Relaxed structures: P63mc GaN(0001)B on P63/mmc MoS2(0001)

4 cells of GaN(0001)B on 4 of MoS2(0001), with [11-20] along [11-20]; the film is strained by −0.2% and −0.2% in the plane and +0.2% along its normal. The learned potential PET-MAD placed the film on the substrate, for up to three pairs of terminations. DFT then relaxed up to 6 Å on each side of the interface, with the rest of the substrate held and the rest of the film rigid, and the same atoms of each slab alone.

The interface (36 Ga, 16 Mo, 36 N and 32 S atoms), relaxed in r2SCAN+rVV10:
120
Lattice="6.3495 0 0 -3.1748 5.4989 0 0 0 60.48" pbc="T T F"
S 1.586 0.918 7.251
S 4.761 0.918 7.251
S -0.001 3.667 7.251
S 3.174 3.667 7.251
Mo -0.002 1.833 8.807
Mo 3.173 1.833 8.807
Mo -1.59 4.583 8.807
Mo 1.585 4.583 8.807
S 1.585 0.918 10.363
S 4.76 0.918 10.363
S -0.002 3.668 10.363
S 3.173 3.668 10.363
S 0 1.833 13.412
S 3.175 1.833 13.412
S -1.587 4.582 13.412
S 1.587 4.582 13.412
Mo 1.587 0.916 14.968
Mo 4.762 0.916 14.968
Mo 0 3.666 14.968
Mo 3.175 3.666 14.968
S 0 1.833 16.524
S 3.175 1.833 16.524
S -1.587 4.582 16.524
S 1.587 4.582 16.524
S 1.587 0.916 19.614
S 4.762 0.916 19.614
S 0 3.666 19.614
S 3.175 3.666 19.614
Mo 0 1.833 21.169
Mo 3.175 1.833 21.169
Mo -1.587 4.582 21.169
Mo 1.587 4.582 21.169
S 1.587 0.916 22.725
S 4.762 0.916 22.725
S 0 3.666 22.725
S 3.175 3.666 22.725
S 0.009 1.823 25.786
S 3.181 1.823 25.786
S -1.58 4.575 25.786
S 1.595 4.573 25.806
Mo 1.595 0.907 27.35
Mo 4.77 0.936 27.345
Mo -0.018 3.642 27.345
Mo 3.209 3.642 27.345
S 1.596 4.572 28.829
S 0.006 1.824 28.919
S 3.183 1.824 28.92
S -1.579 4.572 28.92
Ga 1.599 4.56 31.158
N 1.599 2.849 32.119
N 0.117 5.415 32.119
N 3.08 5.415 32.119
N 4.773 2.727 32.196
Ga 1.599 0.894 32.485
Ga 4.774 1.003 32.884
Ga -0.083 3.589 32.884
Ga 3.281 3.589 32.883
N 1.599 0.894 34.589
N 4.774 0.896 34.809
N 0.01 3.642 34.809
N 3.188 3.642 34.809
Ga 1.599 2.702 35.369
Ga 4.774 2.727 35.422
Ga -3.142 5.489 35.369
Ga -0.011 5.489 35.369
N 1.599 2.727 37.337
N 4.774 2.727 37.337
N 0.011 5.476 37.337
N 3.186 5.476 37.337
Ga 1.598 0.894 37.981
Ga 4.773 0.894 37.981
Ga 0.011 3.643 37.981
Ga 3.186 3.643 37.981
N 1.598 0.894 39.933
N 4.773 0.894 39.933
N 0.011 3.643 39.933
N 3.186 3.643 39.933
Ga 1.599 2.727 40.577
Ga 4.774 2.727 40.577
Ga 0.011 5.476 40.577
Ga 3.186 5.476 40.577
N 1.599 2.727 42.53
N 4.774 2.727 42.53
N 0.011 5.476 42.53
N 3.186 5.476 42.53
Ga 1.598 0.894 43.174
Ga 4.773 0.894 43.174
Ga 0.011 3.643 43.174
Ga 3.186 3.643 43.174
N 1.598 0.894 45.125
N 4.773 0.894 45.125
N 0.011 3.643 45.125
N 3.186 3.643 45.125
Ga 1.599 2.727 45.77
Ga 4.774 2.727 45.77
Ga 0.011 5.476 45.77
Ga 3.186 5.476 45.77
N 1.599 2.727 47.722
N 4.774 2.727 47.722
N 0.011 5.476 47.722
N 3.186 5.476 47.722
Ga 1.598 0.894 48.366
Ga 4.773 0.894 48.366
Ga 0.011 3.643 48.366
Ga 3.186 3.643 48.366
N 1.601 0.887 50.318
N 4.775 0.892 50.295
N 0.009 3.644 50.318
N 3.193 3.644 50.318
Ga 1.6 2.726 50.868
Ga 4.776 2.689 50.989
Ga 0.045 5.493 50.991
Ga 3.157 5.492 50.99
N 1.6 2.724 52.941
N 4.776 2.713 52.923
N 0.021 5.48 52.923
N 3.177 5.478 52.923
Ga 1.598 0.836 53.221
Ga -0.035 3.67 53.22
Ga 3.236 3.668 53.221

The strained slab of P63mc GaN(0001)B alone (36 Ga and 36 N atoms), relaxed in r2SCAN+rVV10:
72
Lattice="6.3495 0 0 -3.1748 5.4989 0 0 0 35.84" pbc="T T F"
Ga -1.578 4.558 6.879
N -1.577 2.845 7.836
N -3.061 5.414 7.837
N -0.094 5.414 7.837
N 1.597 2.724 7.927
Ga 4.772 0.891 8.197
Ga 1.597 1.007 8.603
Ga 0.11 3.583 8.603
Ga 3.085 3.583 8.602
N 4.772 0.891 10.303
N 1.597 0.889 10.525
N 0.008 3.642 10.525
N 3.186 3.642 10.525
Ga 1.597 2.724 11.139
Ga 4.772 2.7 11.092
Ga 0.03 5.486 11.092
Ga 3.164 5.486 11.092
N 1.597 2.724 13.055
N 4.771 2.724 13.055
N 0.009 5.473 13.055
N 3.184 5.473 13.055
Ga 1.597 0.891 13.699
Ga 4.771 0.891 13.699
Ga 0.009 3.641 13.699
Ga 3.184 3.641 13.699
N 1.597 0.891 15.651
N 4.771 0.891 15.651
N 0.009 3.641 15.651
N 3.184 3.641 15.651
Ga 1.597 2.724 16.295
Ga 4.771 2.724 16.295
Ga 0.009 5.473 16.295
Ga 3.184 5.473 16.295
N 1.597 2.724 18.247
N 4.771 2.724 18.247
N 0.009 5.473 18.247
N 3.184 5.473 18.247
Ga 1.597 0.891 18.891
Ga 4.771 0.891 18.891
Ga 0.009 3.641 18.891
Ga 3.184 3.641 18.891
N 1.597 0.891 20.843
N 4.771 0.891 20.843
N 0.009 3.641 20.843
N 3.184 3.641 20.843
Ga 1.597 2.724 21.487
Ga 4.771 2.724 21.487
Ga 0.009 5.473 21.487
Ga 3.184 5.473 21.487
N 1.597 2.724 23.44
N 4.771 2.724 23.44
N 0.009 5.473 23.44
N 3.184 5.473 23.44
Ga 1.597 0.891 24.084
Ga 4.771 0.891 24.084
Ga 0.009 3.641 24.084
Ga 3.184 3.641 24.084
N 1.599 0.884 26.036
N 4.773 0.889 26.012
N 0.007 3.641 26.036
N 3.191 3.641 26.036
Ga 1.598 2.723 26.586
Ga 4.774 2.687 26.707
Ga 0.043 5.491 26.709
Ga 3.155 5.49 26.708
N 4.774 2.71 28.64
N 0.019 5.477 28.641
N 3.175 5.475 28.641
N 1.599 2.722 28.659
Ga 1.596 0.834 28.939
Ga -0.037 3.667 28.938
Ga 3.234 3.665 28.939

The interface (36 Ga, 16 Mo, 36 N and 32 S atoms), relaxed in r2SCAN+rVV10:
120
Lattice="6.3495 0 0 -3.1748 5.4989 0 0 0 60.48" pbc="T T F"
S 1.586 0.918 6.742
S 4.761 0.918 6.742
S -0.001 3.667 6.742
S 3.174 3.667 6.742
Mo -0.002 1.833 8.298
Mo 3.173 1.833 8.298
Mo -1.59 4.583 8.298
Mo 1.585 4.583 8.298
S 1.585 0.918 9.853
S 4.76 0.918 9.853
S -0.002 3.668 9.853
S 3.173 3.668 9.853
S 0 1.833 12.903
S 3.175 1.833 12.903
S -1.587 4.582 12.903
S 1.587 4.582 12.903
Mo 1.587 0.916 14.459
Mo 4.762 0.916 14.459
Mo 0 3.666 14.459
Mo 3.175 3.666 14.459
S 0 1.833 16.014
S 3.175 1.833 16.014
S -1.587 4.582 16.014
S 1.587 4.582 16.014
S 1.587 0.916 19.104
S 4.762 0.916 19.104
S 0 3.666 19.104
S 3.175 3.666 19.104
Mo 0 1.833 20.66
Mo 3.175 1.833 20.66
Mo -1.587 4.582 20.66
Mo 1.587 4.582 20.66
S 1.587 0.916 22.215
S 4.762 0.916 22.215
S 0 3.666 22.215
S 3.175 3.666 22.215
S 1.59 4.592 25.249
S 0.009 1.839 25.26
S 3.171 1.839 25.26
S -1.585 4.6 25.26
Mo 1.59 0.926 26.828
Mo 4.765 0.924 26.803
Mo 0.004 3.676 26.803
Mo 3.176 3.677 26.803
S -0.009 1.849 28.361
S 3.189 1.849 28.362
S -1.585 4.579 28.362
S 1.59 4.593 28.352
N 0.016 0.038 31.037
N 3.141 0.037 31.037
N 1.578 2.743 31.036
Ga 4.753 0.73 31.628
Ga 1.579 0.939 31.578
Ga 0.173 3.794 31.628
Ga 2.984 3.793 31.627
N 1.578 0.94 33.6
N 4.753 0.954 33.574
N -0.022 3.682 33.574
N 3.176 3.683 33.575
Ga 0.009 0.035 34.199
Ga 3.146 0.035 34.199
Ga -1.597 2.773 34.206
Ga 1.578 2.751 34.2
N -0.01 0.024 36.158
N 3.165 0.024 36.158
N -1.597 2.773 36.158
N 1.578 2.773 36.158
Ga 1.578 0.94 36.802
Ga 4.752 0.94 36.802
Ga -0.01 3.689 36.802
Ga 3.165 3.689 36.802
N 1.577 0.94 38.755
N 4.752 0.94 38.755
N -0.01 3.689 38.755
N 3.165 3.689 38.755
Ga -0.01 0.023 39.399
Ga 3.165 0.023 39.399
Ga -1.597 2.773 39.399
Ga 1.578 2.773 39.399
N -0.01 0.024 41.35
N 3.165 0.024 41.35
N -1.597 2.773 41.35
N 1.578 2.773 41.35
Ga 1.578 0.94 41.995
Ga 4.752 0.94 41.995
Ga -0.01 3.689 41.995
Ga 3.165 3.689 41.995
N 1.577 0.94 43.947
N 4.752 0.94 43.947
N -0.01 3.689 43.947
N 3.165 3.689 43.947
Ga -0.01 0.023 44.591
Ga 3.165 0.023 44.591
Ga -1.597 2.773 44.591
Ga 1.578 2.773 44.591
N -0.01 0.024 46.542
N 3.165 0.024 46.542
N -1.597 2.773 46.542
N 1.578 2.773 46.542
Ga 1.578 0.94 47.187
Ga 4.752 0.94 47.187
Ga -0.01 3.689 47.187
Ga 3.165 3.689 47.187
N 1.537 0.962 49.129
N 4.791 0.962 49.127
N -0.011 3.642 49.128
N 3.163 3.687 49.255
Ga 3.165 0.021 49.558
Ga -0.011 0.052 49.839
Ga -1.572 2.757 49.839
Ga 1.551 2.758 49.84
N 3.163 0.019 51.365
N -0.011 0.064 51.943
N -1.562 2.748 51.942
N 1.537 2.748 51.944
Ga 3.162 3.685 52.146
Ga 1.771 0.824 52.475
Ga 4.557 0.824 52.473
Ga -0.012 3.912 52.475
N 3.161 0.018 53.781

The strained slab of P63mc GaN(0001)B alone (36 Ga and 36 N atoms), relaxed in r2SCAN+rVV10:
72
Lattice="6.3495 0 0 -3.1748 5.4989 0 0 0 35.84" pbc="T T F"
N 0.015 0.044 6.576
N 3.133 0.044 6.576
N 1.574 2.744 6.576
Ga 4.749 0.715 7.139
Ga 1.574 0.944 7.095
Ga 0.185 3.808 7.139
Ga 2.963 3.808 7.14
N 1.574 0.943 9.128
N 4.749 0.962 9.09
N -0.028 3.684 9.09
N 3.178 3.684 9.091
Ga 0.007 0.038 9.711
Ga 3.142 0.038 9.711
Ga -1.6 2.776 9.723
Ga 1.574 2.753 9.711
N -0.013 0.027 11.674
N 3.162 0.027 11.674
N -1.6 2.776 11.674
N 1.574 2.776 11.674
Ga 1.574 0.943 12.318
Ga 4.749 0.943 12.318
Ga -0.013 3.693 12.318
Ga 3.162 3.693 12.318
N 1.574 0.943 14.27
N 4.749 0.943 14.27
N -0.013 3.693 14.27
N 3.162 3.693 14.27
Ga -0.013 0.027 14.914
Ga 3.162 0.027 14.914
Ga -1.6 2.776 14.914
Ga 1.574 2.776 14.914
N -0.013 0.027 16.866
N 3.162 0.027 16.866
N -1.6 2.776 16.866
N 1.574 2.776 16.866
Ga 1.574 0.943 17.51
Ga 4.749 0.943 17.51
Ga -0.013 3.693 17.51
Ga 3.162 3.693 17.51
N 1.574 0.943 19.462
N 4.749 0.943 19.462
N -0.013 3.693 19.462
N 3.162 3.693 19.462
Ga -0.013 0.027 20.107
Ga 3.162 0.027 20.107
Ga -1.6 2.776 20.107
Ga 1.574 2.776 20.107
N -0.013 0.027 22.058
N 3.162 0.027 22.058
N -1.6 2.776 22.058
N 1.574 2.776 22.058
Ga 1.574 0.943 22.703
Ga 4.749 0.943 22.703
Ga -0.013 3.693 22.703
Ga 3.162 3.693 22.703
N 1.534 0.965 24.645
N 4.788 0.965 24.643
N -0.014 3.645 24.644
N 3.16 3.69 24.771
Ga 3.162 0.025 25.074
Ga -0.014 0.055 25.355
Ga -1.575 2.761 25.355
Ga 1.547 2.761 25.355
N 3.16 0.023 26.881
N -0.015 0.067 27.458
N -1.566 2.752 27.458
N 1.534 2.751 27.46
Ga 3.159 3.689 27.662
Ga 1.768 0.828 27.991
Ga 4.553 0.827 27.989
Ga -0.015 3.915 27.991
N 3.157 0.021 29.296
